Relaxed structures from a DFT study of Au on Mo's site in free-standing monolayer 2H-MoSe2

They can include metastable forms and reference structures, such as a clean host or a free molecule. Learned potentials proposed many of the starting structures, and made any amorphous part.

A slab (AuMo35Se72, charge +1, net moment 2 μB), relaxed in rev-vdW-DF2:
108
Lattice="19.8217 0 0 -9.9108 17.1661 0 0 0 19" pbc="T T F"
Se 3.329 1.922 7.746
Se -0.055 2.167 7.668
Se 1.67 4.87 7.747
Se -8.063 16.035 7.668
Se -4.858 16.177 7.746
Se 6.637 1.912 7.79
Se 9.923 1.909 7.823
Se 13.205 1.904 7.845
Se 4.974 4.792 7.79
Se 8.271 4.775 7.819
Se 11.561 4.768 7.835
Se 14.849 4.766 7.839
Se -1.685 4.853 7.766
Se -3.318 7.645 7.824
Se 6.615 7.64 7.824
Se 9.91 7.629 7.836
Se 13.206 7.625 7.832
Se -0.004 7.666 7.81
Se 3.316 7.66 7.81
Se -4.949 10.47 7.823
Se -1.646 10.494 7.819
Se 1.658 10.505 7.826
Se 4.956 10.499 7.838
Se 8.251 10.484 7.846
Se 11.552 10.477 7.84
Se -6.551 13.281 7.766
Se -3.274 13.33 7.81
Se 0.016 13.349 7.825
Se -1.619 16.207 7.81
Se 1.66 16.209 7.837
Se 16.478 1.871 7.864
Se 9.859 13.335 7.865
Se 3.313 13.357 7.856
Se 6.603 13.359 7.879
Se 4.96 16.204 7.878
Se 8.291 16.231 7.991
Au 0.47 0.272 9.218
Mo 4.967 2.868 9.44
Mo 1.656 2.968 9.39
Mo -6.513 17.116 9.39
Mo 6.624 -0.001 9.465
Mo 9.913 0.004 9.5
Mo 13.195 -0.002 9.527
Mo 8.262 2.862 9.485
Mo 11.555 2.863 9.511
Mo 14.845 2.866 9.524
Mo 18.08 2.985 9.457
Mo -3.309 5.742 9.498
Mo 0 5.742 9.463
Mo 3.311 5.737 9.466
Mo 6.609 5.724 9.486
Mo 9.91 5.722 9.505
Mo 13.208 5.727 9.511
Mo -1.658 8.593 9.495
Mo 1.656 8.592 9.49
Mo 4.96 8.583 9.501
Mo 8.257 8.576 9.512
Mo 11.564 8.575 9.511
Mo 14.859 8.579 9.505
Mo -6.593 11.43 9.498
Mo -3.298 11.434 9.494
Mo 0 11.444 9.501
Mo 3.3 11.44 9.516
Mo 6.596 11.428 9.527
Mo 9.905 11.423 9.525
Mo 11.625 14.165 9.457
Mo -4.938 14.295 9.463
Mo -1.641 14.304 9.489
Mo 1.647 14.304 9.515
Mo 4.945 14.299 9.556
Mo 8.218 14.252 9.61
Mo 6.54 17.157 9.609
Se -0.044 1.947 11.019
Se -8.246 16.155 11.019
Se 3.281 1.895 11.057
Se 6.594 1.911 11.138
Se 1.655 4.784 11.135
Se 4.952 4.754 11.138
Se -4.939 16.207 11.134
Se 9.897 1.91 11.175
Se 13.195 1.914 11.198
Se 16.513 1.944 11.201
Se -1.645 4.824 11.177
Se 8.251 4.764 11.166
Se 11.555 4.771 11.184
Se 14.861 4.786 11.184
Se -3.306 7.641 11.177
Se 0.003 7.636 11.154
Se 3.304 7.624 11.161
Se 6.603 7.616 11.176
Se 9.909 7.622 11.184
Se 13.212 7.628 11.188
Se -4.946 10.483 11.177
Se -1.651 10.491 11.175
Se 1.644 10.484 11.179
Se 4.943 10.472 11.192
Se 8.255 10.471 11.198
Se 11.575 10.477 11.184
Se -6.556 13.33 11.176
Se -0.009 13.348 11.179
Se 3.278 13.337 11.203
Se 6.562 13.297 11.245
Se 9.941 13.33 11.202
Se -3.296 13.35 11.154
Se -1.656 16.215 11.16
Se 1.629 16.211 11.191
Se 4.886 16.201 11.244
Se 8.103 16.123 11.332

A slab (AuMo35Se72, net moment 3 μB), relaxed in rev-vdW-DF2:
108
Lattice="19.8217 0 0 -9.9108 17.1661 0 0 0 19" pbc="T T F"
Se 8.083 16.111 7.699
Se 9.907 1.91 7.83
Se 13.207 1.909 7.813
Se 16.535 1.914 7.828
Se -1.644 4.828 7.818
Se 8.258 4.768 7.837
Se 11.563 4.77 7.825
Se 14.868 4.776 7.824
Se -3.306 7.64 7.828
Se 0.002 7.642 7.843
Se 3.304 7.631 7.838
Se 6.607 7.625 7.83
Se 9.913 7.628 7.824
Se 13.214 7.629 7.82
Se -4.947 10.484 7.828
Se -1.653 10.49 7.827
Se 1.64 10.485 7.824
Se 4.937 10.471 7.815
Se 8.256 10.483 7.813
Se 11.57 10.488 7.824
Se -6.552 13.329 7.819
Se -3.292 13.347 7.843
Se -0.011 13.344 7.824
Se 3.268 13.331 7.806
Se 6.544 13.293 7.77
Se 9.925 13.362 7.828
Se -1.65 16.212 7.838
Se 1.626 16.206 7.815
Se 4.873 16.187 7.77
Se 3.306 1.909 7.917
Se 6.607 1.911 7.858
Se -0.032 1.973 7.938
Se 1.66 4.801 7.851
Se 4.959 4.767 7.858
Se -8.218 16.152 7.938
Se -4.923 16.203 7.851
Mo 8.172 14.248 9.425
Mo 6.514 17.118 9.425
Mo 9.911 0 9.503
Mo 4.978 2.874 9.547
Mo 8.27 2.863 9.515
Mo 11.564 2.861 9.495
Mo 14.856 2.86 9.486
Mo -1.708 2.996 9.537
Mo -3.303 5.74 9.505
Mo 0 5.75 9.53
Mo 3.31 5.745 9.529
Mo 6.614 5.73 9.515
Mo 9.915 5.725 9.5
Mo 13.216 5.726 9.495
Mo -1.657 8.594 9.507
Mo 1.654 8.594 9.511
Mo 4.956 8.583 9.503
Mo 8.259 8.584 9.495
Mo 11.567 8.582 9.495
Mo 14.862 8.581 9.499
Mo -6.591 11.435 9.505
Mo -3.297 11.434 9.507
Mo -0.004 11.442 9.502
Mo 3.291 11.436 9.491
Mo 6.584 11.422 9.483
Mo 9.905 11.435 9.486
Mo -8.172 14.189 9.537
Mo -4.931 14.292 9.53
Mo -1.641 14.302 9.511
Mo 1.638 14.298 9.491
Mo 4.923 14.286 9.462
Mo -3.28 17.16 9.529
Mo 3.274 17.157 9.483
Mo 1.688 2.982 9.582
Mo -6.484 17.137 9.582
Au 0.494 0.285 9.704
Se 16.507 1.86 11.134
Se 6.572 13.337 11.146
Se 9.865 13.364 11.134
Se 4.926 16.189 11.146
Se 8.221 16.19 11.051
Se 3.338 1.928 11.229
Se 6.638 1.912 11.202
Se 9.926 1.908 11.178
Se 13.214 1.9 11.162
Se 4.974 4.793 11.202
Se 8.273 4.776 11.182
Se 11.568 4.768 11.168
Se 14.86 4.761 11.166
Se -1.673 4.851 11.231
Se 1.669 4.862 11.242
Se -3.315 7.644 11.178
Se 6.616 7.642 11.178
Se 9.913 7.634 11.168
Se 13.21 7.627 11.172
Se -0.003 7.665 11.189
Se 3.312 7.657 11.19
Se -4.949 10.474 11.178
Se -1.649 10.492 11.184
Se 1.65 10.5 11.179
Se 4.947 10.492 11.17
Se 8.253 10.493 11.162
Se 11.554 10.488 11.165
Se -6.546 13.292 11.23
Se -3.274 13.331 11.189
Se 0.008 13.345 11.179
Se 3.294 13.346 11.157
Se -4.866 16.181 11.242
Se -1.623 16.206 11.19
Se 1.649 16.204 11.17
Se -0.038 2.131 11.301
Se -8.085 16.068 11.301

A slab (AuMo35Se72, charge -1, net moment 2 μB), relaxed in rev-vdW-DF2:
108
Lattice="19.8217 0 0 -9.9108 17.1661 0 0 0 19" pbc="T T F"
Se 6.56 13.299 7.736
Se 8.118 16.126 7.674
Se 4.883 16.19 7.733
Se 6.595 1.908 7.839
Se 9.903 1.907 7.801
Se 13.207 1.906 7.779
Se 16.537 1.924 7.795
Se -1.641 4.831 7.796
Se 1.656 4.801 7.836
Se 4.95 4.758 7.839
Se 8.254 4.763 7.811
Se 11.563 4.768 7.794
Se 14.873 4.777 7.795
Se -3.303 7.643 7.798
Se 0.001 7.644 7.817
Se 3.301 7.632 7.81
Se 6.603 7.619 7.8
Se 9.913 7.624 7.793
Se 13.218 7.627 7.791
Se -4.945 10.485 7.797
Se -1.654 10.492 7.797
Se 1.638 10.486 7.792
Se 4.935 10.472 7.777
Se 8.252 10.476 7.779
Se 11.577 10.483 7.795
Se -6.559 13.331 7.798
Se -3.298 13.348 7.818
Se -0.014 13.345 7.792
Se 3.271 13.332 7.767
Se 9.933 13.334 7.781
Se -4.937 16.203 7.835
Se -1.656 16.21 7.811
Se 1.626 16.204 7.78
Se 3.286 1.899 7.924
Se -0.034 1.965 7.958
Se -8.262 16.16 7.969
Mo 6.579 11.422 9.444
Mo 9.903 11.426 9.449
Mo 8.211 14.242 9.384
Mo 4.926 14.288 9.42
Mo 6.535 17.121 9.381
Mo 3.276 17.152 9.445
Mo 4.972 2.871 9.534
Mo 8.267 2.859 9.488
Mo 11.564 2.858 9.462
Mo 14.856 2.857 9.451
Mo -1.724 3.005 9.517
Mo -3.301 5.747 9.476
Mo 6.611 5.727 9.487
Mo 9.915 5.721 9.469
Mo 13.217 5.724 9.464
Mo 0.001 5.759 9.511
Mo 3.308 5.753 9.507
Mo -4.956 8.583 9.469
Mo -1.657 8.599 9.478
Mo 1.653 8.599 9.481
Mo 4.953 8.588 9.47
Mo 8.258 8.578 9.461
Mo 11.568 8.576 9.464
Mo -6.584 11.433 9.476
Mo -3.296 11.433 9.478
Mo -0.005 11.444 9.47
Mo 3.291 11.438 9.455
Mo 11.622 14.162 9.511
Mo -4.933 14.291 9.51
Mo -1.642 14.299 9.482
Mo 1.64 14.297 9.455
Mo -3.281 17.154 9.507
Mo 0.002 17.162 9.471
Mo 1.68 3.004 9.587
Mo -6.485 17.12 9.584
Au 0.539 0.33 9.743
Se 8.276 16.215 10.973
Se 9.929 1.904 11.146
Se 13.215 1.895 11.126
Se 16.502 1.855 11.101
Se 11.569 4.765 11.135
Se 14.862 4.758 11.133
Se -3.314 7.647 11.149
Se 6.613 7.644 11.145
Se 9.913 7.631 11.135
Se 13.213 7.625 11.139
Se -4.948 10.474 11.149
Se 1.652 10.507 11.145
Se 4.947 10.499 11.135
Se 8.247 10.489 11.123
Se 11.554 10.483 11.132
Se 0.012 13.346 11.146
Se 3.301 13.349 11.118
Se 6.587 13.347 11.097
Se 9.858 13.338 11.109
Se 1.655 16.201 11.134
Se 4.942 16.19 11.101
Se 3.336 1.926 11.221
Se 6.639 1.907 11.18
Se 4.972 4.796 11.18
Se 8.273 4.774 11.151
Se -1.676 4.857 11.21
Se 1.671 4.889 11.231
Se -0.004 7.676 11.163
Se 3.313 7.669 11.162
Se -1.647 10.496 11.153
Se -6.559 13.293 11.204
Se -3.274 13.328 11.162
Se -4.856 16.171 11.23
Se -1.618 16.202 11.162
Se -0.041 2.187 11.326
Se -8.067 16.044 11.317

A slab (AuMo35Se72, charge -2, net moment 1 μB), relaxed in rev-vdW-DF2:
108
Lattice="19.8217 0 0 -9.9108 17.1661 0 0 0 19" pbc="T T F"
Se 6.568 13.316 7.743
Se 8.138 16.143 7.677
Se 4.904 16.197 7.743
Se 6.594 1.905 7.841
Se 9.904 1.907 7.805
Se 13.207 1.905 7.79
Se 16.524 1.93 7.804
Se -1.641 4.829 7.794
Se 1.65 4.796 7.832
Se 4.946 4.759 7.841
Se 8.253 4.765 7.815
Se 11.565 4.771 7.801
Se 14.876 4.782 7.807
Se -3.3 7.645 7.802
Se 0.002 7.642 7.822
Se 3.3 7.634 7.812
Se 6.603 7.624 7.805
Se 9.914 7.631 7.801
Se 13.219 7.633 7.798
Se -4.941 10.487 7.802
Se -1.649 10.493 7.798
Se 1.642 10.489 7.794
Se 4.938 10.48 7.784
Se 8.253 10.486 7.79
Se 11.579 10.493 7.807
Se -6.551 13.332 7.795
Se -3.293 13.348 7.822
Se -0.007 13.345 7.794
Se 3.279 13.338 7.776
Se 9.933 13.345 7.803
Se -4.934 16.198 7.832
Se -1.651 16.208 7.811
Se 1.633 16.203 7.784
Se 3.282 1.896 7.925
Se -0.056 1.935 7.976
Se -8.265 16.151 7.977
Mo 8.205 14.243 9.404
Mo 4.933 14.293 9.429
Mo 6.526 17.149 9.404
Mo 4.968 2.869 9.533
Mo 8.265 2.858 9.489
Mo 11.561 2.86 9.467
Mo 14.853 2.86 9.462
Mo 18.071 3.014 9.522
Mo 6.608 5.729 9.489
Mo 9.914 5.724 9.473
Mo 13.218 5.73 9.471
Mo -3.288 5.755 9.481
Mo 0 5.754 9.513
Mo 3.298 5.755 9.506
Mo -4.95 8.587 9.473
Mo -1.655 8.602 9.481
Mo 1.654 8.602 9.483
Mo 4.952 8.591 9.473
Mo 8.256 8.583 9.467
Mo 11.571 8.583 9.471
Mo -6.572 11.442 9.481
Mo -3.289 11.433 9.481
Mo -0.001 11.444 9.472
Mo 3.292 11.44 9.459
Mo 6.575 11.432 9.453
Mo 9.903 11.433 9.463
Mo 11.643 14.144 9.522
Mo -4.928 14.29 9.513
Mo -1.635 14.298 9.483
Mo 1.641 14.298 9.459
Mo -3.278 17.146 9.506
Mo 3.277 17.145 9.453
Mo 0.005 17.16 9.473
Mo 1.681 3.011 9.587
Mo -6.464 17.117 9.587
Au 0.561 0.325 9.752
Se 8.301 16.237 10.964
Se 9.925 1.903 11.147
Se 13.211 1.894 11.13
Se 16.489 1.866 11.119
Se 11.569 4.767 11.139
Se 14.866 4.767 11.138
Se 6.61 7.645 11.147
Se 9.913 7.636 11.139
Se 13.216 7.631 11.144
Se 1.654 10.508 11.148
Se 4.945 10.501 11.14
Se 8.245 10.494 11.131
Se 11.561 10.491 11.138
Se 0.015 13.346 11.148
Se 9.86 13.347 11.119
Se 3.303 13.352 11.122
Se 6.585 13.352 11.114
Se 1.656 16.199 11.139
Se 4.944 16.193 11.114
Se 3.331 1.924 11.217
Se 6.635 1.904 11.177
Se 4.966 4.795 11.177
Se 8.269 4.774 11.152
Se -1.672 4.855 11.221
Se 1.666 4.884 11.236
Se -3.308 7.651 11.153
Se -0.003 7.674 11.162
Se 3.311 7.668 11.162
Se -4.94 10.477 11.153
Se -1.642 10.497 11.156
Se -6.544 13.292 11.22
Se -3.267 13.328 11.162
Se -4.848 16.168 11.236
Se -1.615 16.2 11.162
Se -0.05 2.171 11.323
Se -8.057 16.039 11.323
